Relaxed surfaces of Ba3Sn2O7 (I4/mmm)

Miller indices refer to the conventional cell with roughly a = 4.2 Å, c = 21.6 Å. A slab's termination, or an adsorbate's site, needn't be the most stable one. Unless it was free, the lattice is the bulk crystal's, which may come from another functional.

A (001) slab with H added as an adsorbate (12 Ba, 1 H, 28 O and 8 Sn atoms, net moment 0.5 μB), relaxed in r2SCAN with the first 28 atoms held:
49
Lattice="8.2967 0 0 0 8.2967 0 0 0 24.0654" pbc="T T F"
O 0 0 6.67
O 4.148 0 6.67
O 0 4.148 6.67
O 4.148 4.148 6.67
Ba 2.074 2.074 6.8
Ba 6.223 2.074 6.8
Ba 2.074 6.223 6.8
Ba 6.223 6.223 6.8
Sn 0 0 8.704
O 2.074 0 8.726
Sn 4.148 0 8.704
O 6.223 0 8.726
O 0 2.074 8.726
O 4.148 2.074 8.726
Sn 0 4.148 8.704
O 2.074 4.148 8.726
Sn 4.148 4.148 8.704
O 6.223 4.148 8.726
O 0 6.223 8.726
O 4.148 6.223 8.726
O 0 0 10.783
O 4.148 0 10.783
Ba 2.074 2.074 10.783
Ba 6.223 2.074 10.783
O 0 4.148 10.783
O 4.148 4.148 10.783
Ba 2.074 6.223 10.783
Ba 6.223 6.223 10.783
O 2.075 -0.001 12.848
Sn 4.149 0.005 12.84
Sn 0 4.148 12.824
O 4.149 6.225 12.836
O 6.222 8.295 12.85
Sn 0 0.002 12.887
O 0 2.102 12.904
O 4.149 2.075 12.861
Sn 4.149 4.149 12.885
O 2.048 4.153 12.926
O 6.249 4.153 12.92
O 0.001 6.19 12.968
Ba 2.114 2.017 14.824
Ba 6.179 2.016 14.825
Ba 2.169 6.302 14.811
Ba 6.134 6.293 14.812
O 0.003 0.02 14.915
O 4.152 4.18 14.916
O 4.146 8.264 14.896
O 8.279 3.905 15.071
H 0.024 4.455 15.877

A (001) slab (12 Ba, 28 O and 8 Sn atoms), relaxed in HSE06+D4 with the first 28 atoms held:
48
Lattice="8.2967 0 0 0 8.2967 0 0 0 24.0654" pbc="T T F"
O 0 0 6.67
O 4.148 0 6.67
O 0 4.148 6.67
O 4.148 4.148 6.67
Ba 2.074 2.074 6.8
Ba 6.223 2.074 6.8
Ba 2.074 6.223 6.8
Ba 6.223 6.223 6.8
Sn 0 0 8.704
O 2.074 0 8.726
Sn 4.148 0 8.704
O 6.223 0 8.726
O 0 2.074 8.726
O 4.148 2.074 8.726
Sn 0 4.148 8.704
O 2.074 4.148 8.726
Sn 4.148 4.148 8.704
O 6.223 4.148 8.726
O 0 6.223 8.726
O 4.148 6.223 8.726
O 0 0 10.783
O 4.148 0 10.783
Ba 2.074 2.074 10.783
Ba 6.223 2.074 10.783
O 0 4.148 10.783
O 4.148 4.148 10.783
Ba 2.074 6.223 10.783
Ba 6.223 6.223 10.783
Sn 0 0 12.838
O 2.074 0 12.812
Sn 4.148 0 12.838
O 6.223 0 12.812
O 0 2.074 12.812
O 4.148 2.074 12.812
Sn 0 4.148 12.838
O 2.074 4.148 12.812
Sn 4.148 4.148 12.838
O 6.223 4.148 12.812
O 0 6.223 12.812
O 4.148 6.223 12.812
Ba 2.074 2.074 14.711
Ba 6.223 2.074 14.711
Ba 2.074 6.223 14.711
Ba 6.223 6.223 14.711
O 0 0 14.856
O 4.148 0 14.856
O 0 4.148 14.856
O 4.148 4.148 14.856

A (001) slab with H added as an adsorbate (12 Ba, 1 H, 28 O and 8 Sn atoms), relaxed in HSE06+D4 with the first 28 atoms held:
49
Lattice="8.2967 0 0 0 8.2967 0 0 0 24.0654" pbc="T T F"
O 0 0 6.67
O 4.148 0 6.67
O 0 4.148 6.67
O 4.148 4.148 6.67
Ba 2.074 2.074 6.8
Ba 6.223 2.074 6.8
Ba 2.074 6.223 6.8
Ba 6.223 6.223 6.8
Sn 0 0 8.704
O 2.074 0 8.726
Sn 4.148 0 8.704
O 6.223 0 8.726
O 0 2.074 8.726
O 4.148 2.074 8.726
Sn 0 4.148 8.704
O 2.074 4.148 8.726
Sn 4.148 4.148 8.704
O 6.223 4.148 8.726
O 0 6.223 8.726
O 4.148 6.223 8.726
O 0 0 10.783
O 4.148 0 10.783
Ba 2.074 2.074 10.783
Ba 6.223 2.074 10.783
O 0 4.148 10.783
O 4.148 4.148 10.783
Ba 2.074 6.223 10.783
Ba 6.223 6.223 10.783
Sn 4.149 0.007 12.809
O 4.148 2.075 12.841
Sn 0 4.146 12.8
O 4.148 6.225 12.814
O 2.074 8.294 12.826
O 6.222 8.293 12.828
Sn 0 0 12.859
O 0 2.105 12.884
Sn 4.148 4.146 12.856
O 2.043 4.153 12.907
O 6.254 4.153 12.901
O 0 6.183 12.951
Ba 2.188 6.312 14.748
Ba 6.114 6.302 14.748
Ba 2.115 2.008 14.772
Ba 6.177 2.009 14.774
O 4.146 8.261 14.849
O 0.003 0.015 14.871
O 4.151 4.182 14.87
O 8.282 3.891 15.049
H 0.017 4.453 15.832
